Relaxed surfaces of Bi4Ta2O11 (P-1)

Miller indices refer to the conventional cell with roughly a = 6.6 Å, b = 7.7 Å, c = 9.9 Å, alpha = 78.9°, beta = 89.8°, gamma = 89.9°. A slab's termination, or an adsorbate's site, needn't be the most stable one. Unless it was free, the lattice is the bulk crystal's, which may come from another functional.

A (1-10) slab (24 Bi, 66 O and 12 Ta atoms), relaxed in r2SCAN:
102
Lattice="9.9419 0 0 -1.5121 10.0234 0 0 0 30.4309" pbc="T T F"
O 6.224 1.266 7.648
Bi 5.914 3.463 7.606
O 6.119 5.763 8.043
O 7.935 3.739 8.09
Bi 8.375 5.891 8.441
O 1.459 6.638 8.584
O 2.977 9.102 8.559
Ta 4.672 9.973 8.957
O 8.22 0.331 9.219
O -0.571 8.376 9.205
Ta 1.375 8.322 9.372
Bi 9.135 2.343 9.596
O 5.321 3.474 9.619
O 5.396 8.27 9.696
Bi 5.257 6.164 9.933
O -0.346 4.951 10.031
O 2.601 0.195 10.237
O 7.337 6.278 10.347
O 1.492 2.911 10.442
Bi 1.741 5.073 10.396
O 5.729 0.852 10.465
Bi 7.753 8.968 10.578
O 1.852 7.64 11.031
O 7.697 2.788 11.102
O 0.082 0.902 11.314
Ta 5.643 2.709 11.405
Ta 2.094 1.402 11.527
O 3.822 2.264 11.787
Bi 8.523 5.305 12.134
O 5.643 4.426 12.238
O 0.886 5.218 12.387
Bi 4.365 9.191 12.544
O 4.817 7.029 12.601
O -0.851 7.393 12.597
O 6.413 9.5 12.894
O 6.172 1.668 13.023
O 0.738 9.98 12.973
Bi 1.131 7.791 13.203
Bi 8.481 1.596 13.309
O 1.452 2.438 13.31
O 3.204 4.756 13.672
Ta 4.954 5.56 13.795
Ta 1.373 4.201 14.116
O 6.971 5.934 14.126
O 9.316 4.047 14.19
Bi 7.728 8.053 14.648
O 3.844 9.227 14.615
O 9.679 0.594 14.984
Bi 1.821 0.738 15.092
O 1.089 5.98 15.084
O 5.471 4.061 15.176
Bi 5.297 1.84 15.339
O 4.516 6.622 15.347
O 0.135 8.541 15.255
O 7.381 1.985 15.446
O 1.761 3.374 15.816
Bi 7.819 4.549 15.783
O 6.231 8.555 16.241
O 8.577 6.667 16.305
Ta 4.233 8.401 16.315
Ta 0.652 7.042 16.636
O 2.401 7.846 16.759
O 5.665 0.14 17.121
Bi 8.579 0.982 17.121
Bi 4.474 4.811 17.228
O 0.946 0.91 17.408
O 4.868 2.622 17.458
O 9.135 3.102 17.537
O 6.456 5.209 17.834
O 0.788 5.572 17.829
Bi 1.24 3.41 17.887
O 4.719 7.383 18.044
O -0.038 8.176 18.193
Bi 7.024 7.297 18.297
O 3.295 0.315 18.644
Ta 5.024 1.176 18.904
Ta -0.038 9.893 19.026
O 7.036 1.676 19.117
O 7.851 9.814 19.329
O 3.754 4.962 19.4
Bi 7.795 3.634 19.853
O 1.389 1.726 19.966
Bi 3.865 7.529 20.034
O 4.113 9.691 19.989
O 8.21 6.323 20.084
O 4.517 2.383 20.194
O 5.952 7.651 20.4
Bi 0.349 6.438 20.498
O 0.21 4.332 20.735
Bi 7.924 0.235 20.835
O 0.285 9.128 20.812
Ta 4.23 4.28 21.059
O 8.84 2.247 21.212
O 6.176 4.225 21.226
Ta 0.934 2.629 21.474
O 4.146 5.964 21.847
O 2.628 3.5 21.872
Bi 7.173 6.711 21.99
O 7.613 8.863 22.341
O -0.513 6.838 22.388
O 0.894 1.313 22.783
Bi -0.308 9.139 22.824

A (110) slab (24 Bi, 66 O and 12 Ta atoms), relaxed in r2SCAN:
102
Lattice="9.9419 0 0 -1.412 10.0157 0 0 0 30.9109" pbc="T T F"
O 8.29 0.964 7.901
O 4.535 9.17 7.959
O 1.562 9.694 8.217
Bi 2.868 8.026 8.688
Bi -0.601 8.963 8.674
Ta 6.813 0.562 8.841
O 5.078 1.521 8.986
O 2.53 2.668 9.069
O 0.556 7.273 9.089
Ta 3.325 1.138 9.623
O 6.04 6.774 9.565
Bi -0.294 2.607 9.81
O 8.649 4.567 9.852
O 7.361 2.213 10.115
O 1.422 0.364 10.162
Bi 6.663 4.356 10.381
O 5.988 9.581 10.363
O 2.773 9.106 10.53
O 8.387 8.245 10.624
Bi 3.062 4.264 10.969
Bi 0.067 6.262 10.953
Ta 6.411 7.723 11.046
O 1.02 3.964 11.095
O 2.377 6.365 11.064
O 3.534 1.772 11.458
O 9.346 1.743 11.846
O 7.103 6.077 11.933
O 4.706 7.661 11.942
Bi 7.341 1.241 12.229
Ta 2.836 8.039 12.235
Bi -0.709 9.69 12.219
O 0.813 8.025 12.406
O 6.859 3.52 12.452
O 7.037 9 12.769
O 3.019 4.04 13.138
O 3.041 9.58 13.335
O 9.189 5.035 13.392
Bi 4.053 1.694 13.573
Bi 0.731 3.39 13.654
Ta 7.238 5.017 13.717
O 2.892 6.883 13.872
O 2.065 1.27 14.048
O 5.334 5.412 14.058
O 7.863 1.191 14.513
Ta 3.568 5.28 14.752
O 7.619 6.673 14.778
Bi 0.046 6.935 14.834
O -1.055 9.038 14.844
Bi 6.83 8.768 14.879
O 7.473 3.865 15.209
O 1.59 4.803 15.179
O 0.022 2.633 15.732
O 4.081 3.57 15.702
Bi 3.312 8.683 16.032
Bi 1.566 0.501 16.077
O 3.935 0.763 16.133
O 1.255 8.413 16.067
Ta 7.986 2.155 16.159
O 3.691 6.244 16.398
O 6.22 2.024 16.853
O -0.453 6.165 16.862
O 8.662 0.553 17.039
Ta 4.316 2.419 17.194
Bi 0.882 4.046 17.256
Bi 7.501 5.741 17.338
O 2.365 2.4 17.518
O 7.101 7.872 17.575
O 8.535 3.395 17.773
O 3.105 8.451 18.142
O 4.695 3.915 18.458
O -0.613 9.426 18.505
Bi 4.213 6.195 18.682
Bi 0.909 7.761 18.692
Ta 7.306 9.412 18.676
O 4.451 1.359 18.978
O 5.436 9.791 18.969
O 2.208 5.692 19.064
O 8.02 5.664 19.453
O 9.177 1.07 19.847
O 0.592 3.472 19.816
Bi 8.492 3.172 19.942
Ta 3.731 9.728 19.865
Bi 1.545 1.173 19.958
O 1.755 9.206 20.287
O 7.369 8.345 20.381
Bi 4.891 3.08 20.53
O 4.154 7.87 20.548
O 0.19 7.071 20.749
O 4.193 5.222 20.796
O 2.905 2.869 21.059
Bi 1.906 4.828 21.101
O 5.514 0.661 21.346
Ta 8.229 6.297 21.288
O 1.056 0.163 21.822
O 9.024 4.768 21.842
O 6.476 5.915 21.925
Ta 4.741 6.873 22.07
Bi 0.801 8.489 22.236
Bi 7.274 9.425 22.223
O 8.58 7.757 22.694
O 3.264 6.472 23.01
O 5.607 8.281 22.952

A (111) slab (24 Bi, 66 O and 12 Ta atoms), relaxed in r2SCAN:
102
Lattice="10.1148 0 0 -4.4138 10.4443 0 0 0 29.3189" pbc="T T F"
O -1.943 10.032 7.272
O 4.262 4.819 7.523
O -1.439 4.799 8.05
Bi 6.483 4.148 8.221
O 1.422 4.704 8.306
O 3.028 2.324 8.545
Bi 2.594 7.968 8.503
Ta 2.555 0.493 8.765
Ta 3.171 4.259 8.858
O 6.621 6.149 8.912
Bi -1.409 6.81 9.031
O 2.223 10.018 9.179
O 4.509 8.543 9.298
Bi -0.19 3.716 9.39
O 0.946 0.355 9.702
O 3.223 6.182 9.762
O -0.705 9.983 9.943
O 7.46 3.186 10.019
O 4.958 3.97 9.965
O 1.174 7.888 10.12
Bi 4.508 10.416 10.322
O -0.49 5.494 10.497
Bi 5.369 6.878 10.622
O 2.19 3.967 10.788
Ta 1.114 9.888 10.807
O -2.416 7.607 10.901
O 5.501 1.314 11.06
Ta 6.124 3.158 11.411
Bi 1.735 6.16 11.509
O 5.458 9.098 11.81
O 2.803 9.661 11.779
Bi -2.318 9.365 12.009
O 6.39 5.013 12.111
O -0.035 2.627 12.241
Bi 2.353 2.666 12.434
O 0.128 9.204 12.41
O 3.574 7.126 12.472
O 4.569 3.146 12.737
O 7.327 2.518 12.82
Bi -1.851 5.858 13.038
Ta 3.895 8.884 13.32
O 2.375 4.441 13.542
O 8.85 0.314 13.684
Ta 9.044 2.212 13.725
O -2.157 8.085 13.715
Bi 4.596 5.109 13.948
O 0.425 6.585 13.891
O -1.219 4.159 14.451
O 5.146 8.072 14.504
Bi 0.246 8.552 14.55
O 2.425 8.869 14.497
O 3.328 1.304 14.822
Bi 5.507 1.622 14.769
O 0.607 2.102 14.815
O 6.972 6.015 14.868
O 5.328 3.589 15.428
Bi 1.157 5.065 15.371
O 7.91 2.088 15.604
Ta -3.291 7.962 15.594
O -3.097 9.86 15.635
O 3.378 5.732 15.777
Ta 1.858 1.29 15.999
Bi 7.604 4.316 16.281
O -1.574 7.655 16.499
O 1.184 7.028 16.582
O 2.179 3.048 16.847
O 5.625 0.97 16.909
Bi 3.4 7.507 16.885
O 5.788 7.547 17.078
O -0.637 5.161 17.208
Bi 8.071 0.809 17.31
O 2.95 0.513 17.54
O 0.295 1.076 17.509
Bi 4.018 4.014 17.81
Ta -0.371 7.015 17.908
O 0.252 8.86 18.259
O 8.169 2.566 18.418
Ta 4.639 0.285 18.512
O 3.563 6.207 18.531
Bi 0.384 3.295 18.697
O 6.243 4.679 18.822
Bi -3.169 10.202 18.997
O 4.578 2.286 19.199
O -1.707 6.988 19.3
O 6.458 0.191 19.375
O 0.795 6.203 19.354
O 2.53 3.992 19.557
O 4.807 9.819 19.617
Bi 5.943 6.458 19.929
O 1.244 1.63 20.021
O 3.529 0.156 20.14
Bi 7.162 3.364 20.288
O -0.868 4.024 20.407
Ta 2.582 5.915 20.461
Ta 3.198 9.68 20.554
Bi 3.159 2.206 20.816
O 2.725 7.849 20.774
O 4.331 5.47 21.013
Bi -0.73 6.025 21.098
O 7.192 5.374 21.269
O 1.491 5.355 21.795
O 7.696 0.142 22.047

A (-131) slab (40 Bi, 110 O and 20 Ta atoms), relaxed in r2SCAN:
170
Lattice="11.9822 0 0 -0.3153 17.3745 0 0 0 27.6099" pbc="T T F"
O 4.764 4.817 7.768
O 11.642 14.77 7.838
O 6.702 0.874 7.855
O 3.776 15.241 7.907
O 6.585 15.349 7.877
Bi 10.01 13.477 7.999
Bi 1.864 14.011 8.23
O 9.475 0.758 8.288
O 2.787 7.045 8.362
Ta 7.566 16.966 8.386
O 11.512 11.933 8.536
O 9.219 15.602 8.517
Bi 5.698 2.843 8.74
Bi 11.065 16.781 8.688
Ta 5.236 14.305 8.826
O 7.588 3.638 8.911
O 3.832 12.904 9.027
Ta 3.933 5.765 9.089
Bi 9.721 2.785 9.332
O 2.273 1.507 9.526
O -0.061 4.244 9.511
O 5.446 6.992 9.458
O 6.543 13.049 9.529
O 1.655 15.872 9.45
Bi 3.326 17.187 9.499
O 2.7 4.307 9.645
O 9.597 7.732 9.751
Bi 7.329 5.748 9.984
Bi 1.963 8.317 9.979
O 3.518 9.691 9.971
Ta 1.314 3.09 10.089
O 10.016 13.341 10.131
O 1.17 13.353 10.203
O 7.361 16.999 10.212
O 11.636 1.75 10.262
O 7.745 10.138 10.297
O 4.995 15.324 10.331
O 5.324 4.567 10.362
Ta 11.591 11.847 10.411
Bi 5.589 8.93 10.508
Bi 11.12 6.246 10.66
O 6.003 1.839 10.8
O 9.469 4.962 10.81
O 10.369 10.444 10.846
O 1.091 10.732 10.796
O 10.788 16.22 10.754
Bi 3.23 11.77 10.89
O 3.164 6.796 10.968
O 8.903 1.981 11.142
Ta 9.092 8.961 11.078
Bi 9.015 15.084 11.097
Bi 7.186 12.064 11.286
O 7.487 7.628 11.411
Bi 1.287 15.137 11.607
O 5.334 11.178 11.665
O 3.115 16.696 11.653
Ta 7.329 0.887 11.77
O 1.477 3.19 11.944
O 7.163 4.956 12.229
O 10.427 7.888 12.218
O 3.171 14.112 12.177
Bi 11.107 0.898 12.251
O 11.554 12.673 12.269
Bi 5.348 3.89 12.386
O 1.92 8.457 12.43
Ta 4.784 15.275 12.356
O 5.737 16.949 12.433
O 6.111 14.02 12.487
O 4.941 8.324 12.576
O 11.366 5.253 12.68
O 8.463 17.099 12.707
O 1.121 0.224 12.873
Bi 9.255 4.233 12.926
O 8.41 9.598 12.915
Bi 2.943 1.174 12.997
Ta 3.203 7.028 12.955
O 9.673 14.545 13.112
O 4.775 5.807 13.221
O 7.194 2.066 13.315
O 2.014 5.581 13.348
Bi 0.85 10.107 13.345
O 2.612 11.281 13.437
O 11.255 2.769 13.541
Bi 6.744 7.099 13.468
Ta 0.749 4.104 13.661
Ta 10.918 13.27 13.949
Bi 4.923 10.275 14.142
O 0.412 14.605 14.069
O 9.055 6.093 14.173
Bi 10.817 7.268 14.265
O 9.652 11.793 14.262
O 4.472 15.309 14.294
O 6.892 11.568 14.389
O 1.993 2.829 14.498
Bi 8.724 16.2 14.613
O 3.256 7.776 14.694
Ta 8.464 10.347 14.655
Bi 2.412 13.141 14.684
O 10.545 17.15 14.736
O 3.204 0.275 14.903
O 0.301 12.121 14.93
O 6.726 9.05 15.034
O 5.556 3.354 15.123
O 5.929 0.425 15.176
O 9.747 8.918 15.179
Bi 6.319 13.485 15.224
Ta 6.883 2.099 15.254
O 0.113 4.702 15.341
O 8.496 3.262 15.432
O 1.24 9.486 15.392
O 4.504 12.418 15.381
Bi 0.559 16.476 15.359
O 10.189 14.185 15.666
Ta 4.338 16.488 15.84
O 6.333 6.197 15.945
O 8.552 0.678 15.957
Bi 10.38 2.237 16.003
O 4.18 9.747 16.199
Bi 4.481 5.31 16.324
Bi 2.652 2.29 16.513
Ta 2.575 8.413 16.532
O 2.764 15.394 16.467
O 8.503 10.579 16.642
Bi 8.437 5.604 16.72
O 10.575 6.642 16.814
O 1.298 6.931 16.764
O 2.198 12.412 16.799
O 5.664 15.536 16.81
O 0.879 1.154 16.856
Bi 0.547 11.128 16.95
Bi 6.078 8.445 17.102
Ta 0.075 5.528 17.199
O 6.343 12.808 17.247
O 6.672 2.05 17.279
O 3.921 7.236 17.313
O 0.031 15.624 17.348
O 4.306 0.375 17.398
O 10.497 4.021 17.407
O 1.651 4.033 17.478
Ta 10.353 14.284 17.521
O 8.149 7.683 17.638
Bi 9.704 9.057 17.631
Bi 4.337 11.626 17.626
O 2.07 9.643 17.859
O 8.967 13.068 17.965
Bi 8.341 0.188 18.111
O 5.124 4.325 18.081
O 11.728 13.131 18.099
O 9.394 15.867 18.084
O 10.012 1.502 18.16
O 6.221 10.383 18.151
Bi 1.946 14.589 18.277
Ta 7.734 11.61 18.521
O 7.835 4.471 18.583
O 4.078 13.737 18.699
Ta 6.431 3.069 18.784
Bi 0.601 0.593 18.921
Bi 5.969 14.531 18.87
O 2.448 1.773 19.093
O 0.155 5.442 19.074
Ta 4.101 0.408 19.224
O 8.88 10.329 19.248
O 2.192 16.616 19.322
Bi 9.803 3.363 19.379
Bi 1.657 3.897 19.611
O 5.082 2.025 19.733
O 7.891 2.133 19.703
O 0.025 2.604 19.772
O 6.903 12.558 19.842
O 4.964 16.5 19.755

A (011) slab (16 Bi, 44 O and 8 Ta atoms), relaxed in r2SCAN:
68
Lattice="6.6134 0 0 -0.0583 11.3385 0 0 0 28.5605" pbc="T T F"
O 4.449 0.447 7.752
O 1.991 10.382 7.996
Bi 5.151 2.278 8.445
Ta 3.8 10.202 8.635
O 2.039 5.733 8.827
Bi 6.515 6.33 8.815
O 5.666 9.579 8.79
O 3.31 8.259 8.96
O 0.335 1.462 9.079
Bi 0.651 10.728 9.585
O 6.359 4.388 9.706
Ta 2.823 6.897 10.134
O 4.711 6.335 10.221
O 4.267 2.18 10.35
Bi 1.652 3.345 10.299
O 3.515 10.845 10.306
O 0.811 7.403 10.408
O 2.607 5.118 11.385
O 2.095 1.499 11.703
Bi 4.995 4.553 11.662
O 5.849 0.267 11.837
Ta 4.035 0.793 11.827
O 3.085 7.938 11.851
Bi 5.852 8.227 11.911
O 0.376 3.393 12.129
O 5.906 6.282 12.763
O 3.242 10.673 12.933
Bi 0.609 1.586 13.202
O 4.383 2.078 13.22
O 0.856 8.851 13.178
Ta 2.729 8.909 13.503
Bi 1.783 5.188 13.596
O 4.745 8.638 14.005
O 3.917 4.631 14.052
O 2.747 7.079 14.509
O 1.919 3.072 14.555
Bi 4.881 6.523 14.965
Ta 3.935 2.801 15.057
O 2.281 9.633 15.34
O 5.808 2.859 15.382
Bi 6.055 10.125 15.358
O 3.422 1.038 15.627
O 0.758 5.428 15.798
O 6.288 8.317 16.431
Bi 0.812 3.483 16.649
O 0.873 0.105 16.723
O 3.579 3.773 16.71
Ta 2.629 10.918 16.733
Bi 1.669 7.158 16.899
O 4.569 10.212 16.857
O 4.057 6.593 17.175
O 5.853 4.308 18.153
O 2.398 9.531 18.211
O 3.149 0.866 18.254
O 1.953 5.375 18.34
Bi 5.012 8.365 18.262
Ta 3.841 4.814 18.427
O 0.305 7.322 18.854
Bi 6.013 0.983 18.976
O 6.329 10.249 19.481
O 3.354 3.452 19.6
Bi 0.149 5.381 19.746
O 4.625 5.978 19.734
O 0.998 2.132 19.77
Ta 2.864 1.509 19.925
Bi 1.513 9.432 20.115
O 4.673 1.328 20.565
O 2.215 11.264 20.809

A (121) slab (32 Bi, 88 O and 16 Ta atoms), relaxed in r2SCAN:
136
Lattice="11.8989 0 0 3.4188 12.7037 0 0 0 27.8748" pbc="T T F"
Bi 3.656 10.64 7.381
O 8.054 8.585 7.524
Bi 7.745 4.468 7.634
O 4.493 3.618 7.669
O 9.553 5.814 7.656
O 5.502 11.919 7.787
O 6.016 1.121 7.944
O 4.985 9.334 8.426
O 13.899 9.593 8.5
O 13.246 6.819 8.606
O 10.749 8.154 8.603
O 15.027 12.262 8.615
O 9.266 3.378 8.732
Ta 8.897 7.464 8.682
Bi 6.832 10.259 8.738
O 12.468 2.294 8.849
Ta 4.929 2.376 8.876
O 7.299 6.142 8.85
Ta 1.447 0.721 8.992
O 3.266 1.353 9.063
Bi 10.901 4.669 9.099
Bi 2.741 5.212 9.127
Ta 12.54 8.465 9.203
Bi 10.058 12.197 9.239
O 6.676 3.503 9.343
O 8.563 0.252 9.519
O 4.273 6.488 9.744
O 11.816 10.208 10.066
O 8.229 8.501 10.174
O 9.744 6.076 10.301
Bi 13.551 11.723 10.37
O 5.877 1.051 10.542
O 4.308 3.626 10.462
Bi 8.476 2.393 10.596
Bi 6.005 5.338 10.605
O 1.259 0.218 10.787
Bi 4.192 8.61 10.777
O 6.061 10.242 10.847
O 12.898 7.983 11.012
O 1.96 5.295 11.141
O 10.461 3.692 11.209
O 10.267 0.944 11.578
O 9.712 11.378 11.631
O 7.97 4.331 11.927
O 5.831 7.683 11.91
O 7.152 12.559 12.009
Bi 11.837 2.191 12.128
Bi 11.052 9.775 12.142
Ta 9.594 5.475 12.169
Bi 7.556 8.905 12.178
O 3.796 10.558 12.21
Ta 5.394 11.756 12.295
Ta 5.552 0.352 12.384
Bi 3.397 3.51 12.447
O 11.459 5.967 12.488
Ta 13.257 6.608 12.471
O 3.149 7.646 12.594
O 8.666 6.995 12.726
O 12.548 11.154 12.653
O 7.395 1.17 12.823
O 4.92 4.848 12.876
O 4.898 2.07 13.139
O 1.226 0.317 13.446
O 6.132 10.635 13.691
O 2.095 5.436 13.825
Bi 9.111 0.363 13.904
Bi 6.874 3.393 13.888
O 12.687 7.957 13.857
O 10.898 2.245 14.018
Bi 4.812 6.809 13.986
Bi 14.474 9.839 13.971
O 9.592 4.766 14.05
O 8.973 12.271 14.183
O 10.461 9.885 14.428
O 6.788 8.132 14.736
O 6.766 5.355 14.999
O 3.02 3.207 15.149
O 4.291 9.032 15.052
O 14.456 11.751 15.222
O 8.537 2.556 15.281
Ta 10.328 3.594 15.404
O 12.126 4.235 15.386
Bi 8.29 6.692 15.428
Ta 6.134 9.85 15.491
Ta 9.711 11.149 15.58
Bi 0.635 0.427 15.733
Bi 4.13 1.297 15.697
Ta 2.092 4.727 15.706
Bi 11.749 8.011 15.747
O 11.309 12.348 15.665
O 3.716 5.871 15.948
O 7.953 10.346 15.866
O 5.856 2.519 15.965
O 5.393 11.528 16.244
O 13.318 9.258 16.296
O 9.726 4.907 16.734
O 13.124 6.51 16.666
O 10.688 2.219 16.863
O 9.044 12.664 17.028
Bi 7.495 1.592 17.098
O 10.427 9.984 17.087
Bi 5.682 4.864 17.27
Bi 3.211 7.809 17.279
O 5.809 9.151 17.333
O 7.378 6.576 17.413
Bi 13.453 11.183 17.504
O 1.943 4.127 17.574
O 3.457 1.701 17.701
O 15.188 12.698 17.809
O 7.414 3.714 18.13
O 3.124 9.95 18.356
O 5.01 6.7 18.532
Bi 5.047 10.708 18.636
Ta 11.045 1.737 18.672
Bi 8.946 4.99 18.748
Bi 12.684 5.533 18.775
O 8.421 8.849 18.812
Ta 10.239 9.481 18.882
O 4.387 4.06 19.024
Ta 6.758 7.826 18.999
O 11.118 7.908 19.026
O 2.421 6.825 19.143
Bi 8.273 12.647 19.137
Ta 2.789 2.738 19.193
O 0.937 2.048 19.271
O 10.339 3.383 19.269
O 11.977 10.644 19.259
O 9.686 0.609 19.375
O 6.701 0.868 19.449
O 5.67 9.081 19.931
O 9.603 10.986 20.087
O 2.134 4.388 20.218
Bi 3.941 5.734 20.241
O 7.193 6.585 20.206
O 3.632 1.617 20.351
Bi 11.449 12.265 20.494

A (111) slab (24 Bi, 66 O and 12 Ta atoms), relaxed in r2SCAN:
102
Lattice="10.1148 0 0 -4.4138 10.4443 0 0 0 28.9335" pbc="T T F"
Bi -0.261 3.327 7.727
O 5.044 4.309 7.673
O 7.717 3.39 7.818
O -0.213 9.129 7.966
O 5.697 1.359 8.223
Bi 5.435 6.475 8.234
O 2.003 3.769 8.374
O -2.556 7.192 8.597
Ta 6.104 3.214 8.738
O -0.304 5.18 8.699
Ta 1.06 10.029 8.861
Bi 1.723 5.81 9.235
O 2.623 9.014 9.167
O 5.518 8.919 9.347
Bi -2.449 9.138 9.322
O -0.178 2.333 9.565
O 6.301 5.128 9.664
O 4.069 6.776 9.948
Bi 2.501 2.523 10.03
O 4.629 2.986 10.244
Bi -1.756 5.908 10.334
O 7.285 2.754 10.419
O 0.256 10.182 10.504
Ta 4.048 8.815 10.604
O 2.162 4.425 10.927
O 0.442 6.753 10.922
O 8.487 0.242 10.996
O -2.099 8.124 11.146
Ta 8.922 2.137 11.211
Bi 4.821 5.157 11.541
O 2.574 8.416 11.922
O 0.592 1.682 12.047
O -0.861 4.016 11.97
O 5.214 8.262 12.091
Bi 5.499 1.634 12.185
Bi 0.369 8.448 12.203
O 3.335 1.663 12.445
O 6.713 6.014 12.397
Bi 0.984 4.961 12.841
O 7.93 2.017 13.01
Ta -3.168 7.932 13.043
O 5.513 3.543 13.191
O -2.681 9.804 13.218
O 3.521 5.756 13.321
Ta 1.794 1.271 13.475
O -1.419 7.307 13.709
Bi 7.6 4.165 13.812
O 1.705 3.272 14.031
O 1.207 7.318 14.082
Bi 3.358 7.689 14.064
O 5.51 0.617 14.251
O 6.044 7.771 14.683
Bi 8.197 0.699 14.87
O 0.233 1.07 14.851
O -0.265 5.116 14.903
Bi 3.955 4.222 15.121
O 2.859 1.081 15.225
Ta -0.354 7.117 15.459
O 8.034 2.632 15.613
O 6.042 4.845 15.742
O -0.293 9.028 15.716
Ta 4.607 0.456 15.891
O 3.624 6.371 15.923
Bi 0.456 3.426 16.092
O 4.841 2.374 16.536
O -1.895 6.725 16.488
Bi 6.056 6.754 16.749
Bi -3.343 10.385 16.731
O 6.341 0.126 16.842
O 0.848 6.706 16.887
O 2.301 4.371 16.964
O 4.567 10.416 17.012
Bi 6.734 3.231 17.392
Ta 2.633 6.251 17.722
O 3.539 0.263 17.788
O 3.068 8.146 17.937
O 0.998 1.635 18.011
O -0.722 3.963 18.006
Ta 3.092 10.017 18.329
O -3.23 8.65 18.429
O 4.27 5.634 18.514
Bi 3.196 2.479 18.599
O 6.925 5.402 18.689
Bi -1.062 5.865 18.903
O 7.486 1.612 18.986
O 5.253 3.26 19.27
O 1.618 6.055 19.368
Bi -0.525 9.694 19.611
O 1.623 9.913 19.586
Bi -0.283 2.578 19.698
O 4.517 9.818 19.766
Ta 6.081 8.803 20.073
O 1.743 3.208 20.235
Ta 5.451 5.174 20.195
O 3.996 1.196 20.337
O -0.563 4.619 20.56
Bi 6.119 1.912 20.699
O 5.857 7.029 20.711
O -2.761 9.703 20.967
O 3.838 4.998 21.116
Bi 1.701 5.061 21.207
O 6.51 4.079 21.261

A (111) slab (40 Bi, 110 O and 20 Ta atoms), relaxed in r2SCAN:
170
Lattice="10.1148 0 0 -4.4138 10.4443 0 0 0 38.3027" pbc="T T F"
Bi -0.245 3.325 7.738
O 5.064 4.33 7.684
O 7.728 3.39 7.827
O -0.162 9.138 7.916
O 5.68 1.384 8.243
Bi 5.463 6.48 8.233
O 2.009 3.773 8.387
O -2.53 7.206 8.621
O -0.298 5.171 8.725
Ta 6.12 3.229 8.754
Ta 1.069 10.04 8.851
Bi 1.735 5.805 9.241
O 2.652 9.057 9.172
O 5.55 8.953 9.381
Bi -2.429 9.145 9.352
O -0.161 2.32 9.57
O 6.32 5.138 9.682
O 4.076 6.803 9.909
Bi 2.512 2.528 10.061
O 4.638 3.027 10.266
O 7.304 2.745 10.425
Bi -1.737 5.909 10.36
O 0.237 10.146 10.488
Ta 4.058 8.822 10.601
O 2.175 4.44 10.939
O 0.448 6.768 10.935
O 8.53 0.24 11.039
Ta 8.949 2.145 11.222
O -2.114 8.135 11.188
Bi 4.836 5.171 11.556
O 2.583 8.423 11.926
O -0.881 4.036 11.97
O 0.626 1.753 12.06
O 5.2 8.207 12.1
Bi 5.507 1.644 12.171
Bi 0.398 8.461 12.202
O 3.345 1.646 12.423
O 6.75 5.999 12.437
Bi 0.991 4.954 12.869
O 7.975 2.015 13.033
Ta -3.184 7.953 13.048
O 5.53 3.559 13.139
O -2.752 9.826 13.237
O 3.511 5.724 13.356
Ta 1.813 1.296 13.511
Bi 7.594 4.207 13.832
O -1.446 7.352 13.756
O 1.773 3.302 14.064
O 1.209 7.285 14.082
Bi 3.355 7.665 14.093
O 5.607 0.679 14.231
O 6.017 7.739 14.695
Bi 8.257 0.717 14.802
O 0.283 1.144 14.889
O -0.332 5.14 14.879
Bi 3.952 4.223 15.141
O 2.969 1.078 15.154
Ta -0.374 7.088 15.443
O 8.003 2.58 15.686
O 6.086 4.914 15.733
O -0.212 9.018 15.696
Ta 4.678 0.43 15.857
O 3.651 6.325 15.941
Bi 0.436 3.37 16.152
O -1.889 6.858 16.573
O 6.422 0.011 16.741
O 4.888 2.333 16.668
Bi 6.01 6.772 16.718
O 0.842 6.615 16.883
Bi -3.2 10.282 16.861
O 2.355 4.269 16.965
O 4.717 10.182 17.018
Bi 6.813 3.204 17.489
O 3.642 0.281 17.713
O 1.179 1.71 17.827
Ta 2.573 6.189 17.764
O -0.765 3.988 17.98
O 3.058 8.033 17.957
Ta 3.205 9.971 18.208
Bi 3.287 2.405 18.503
O 4.269 5.508 18.486
O 7.619 1.504 18.729
O 6.972 5.46 18.766
Bi -1.016 5.856 18.873
O -3.128 9.367 18.912
O 1.643 5.893 19.391
Bi -0.469 9.405 19.429
O 1.658 9.801 19.537
O 5.424 3.313 19.573
Bi -0.358 2.411 19.799
O 4.361 9.753 19.816
Ta 5.425 5.29 20.095
O 3.694 0.829 20.323
O 5.571 7.227 20.346
O 1.749 3.106 20.476
Ta 6.057 9.071 20.539
O -0.714 4.535 20.59
Bi 6.23 1.613 20.813
O 0.574 0.547 21.337
O 3.912 5.078 21.285
Bi 1.715 4.979 21.442
O -2.327 8.646 21.42
O 8.155 2.484 21.635
O 6.621 4.805 21.561
Bi 2.619 8.488 21.585
O 0.404 8.403 21.73
Bi 2.492 1.446 22.15
Ta -1.75 4.386 22.446
O 4.979 8.936 22.362
O 5.04 2.236 22.617
O -1.273 6.242 22.607
O 2.543 10.346 22.57
Ta -1.111 8.172 22.859
O -0.041 3.738 23.148
Bi 9.091 0.593 23.162
O 2.646 3.672 23.414
O -1.153 10.12 23.424
Bi 4.786 4.1 23.501
O 2.613 7.521 23.608
O 7.436 4.137 24.072
O 1.156 1.515 24.239
Bi 5.274 7.595 24.21
O -2.694 7.976 24.221
Bi 5.45 0.609 24.471
O -0.039 7.909 24.546
Ta 1.116 3.52 24.791
O 5.119 9.537 24.947
O 1.266 5.435 25.065
O 7.513 1.257 25.164
O 5.068 2.801 25.27
Ta 1.699 7.308 25.254
Bi -2.477 10.307 25.434
O -0.416 3.17 25.88
O 1.88 9.261 25.866
Bi 7.536 3.173 26.132
Bi -1.883 6.8 26.101
O 2.302 3.063 26.243
O 3.43 7.053 26.202
O 3.809 0.78 26.333
O 6.046 6.837 26.376
Bi 3.794 10.089 26.747
Ta 4.094 2.671 27.08
O 0.629 7.126 27.115
O 4.514 4.576 27.263
O 0.754 0.376 27.364
O -1.933 8.492 27.368
Ta 4.572 6.439 27.702
O -1.722 5.115 27.815
O 5.739 2.071 27.878
Bi 0.252 9.352 27.943
O 8.405 1.789 28.037
Bi 0.417 2.288 28.242
O 4.554 8.458 28.394
O 2.31 10.123 28.621
O 3.09 2.496 28.733
O 3.079 6.308 28.922
Bi 0.943 6.115 28.95
O 5.977 6.204 29.131
Bi -3.221 9.456 29.062
Ta 6.923 1.588 29.549
Ta 7.56 5.22 29.451
O -1.187 10.09 29.578
O 1.044 8.055 29.681
O 0.919 1.044 29.916
O 7.363 3.433 30.06
Bi 3.167 8.78 30.07
O -1.323 6.122 30.386
O 5.316 1.427 30.476
O 7.979 0.486 30.619
Bi 3.173 1.491 30.565
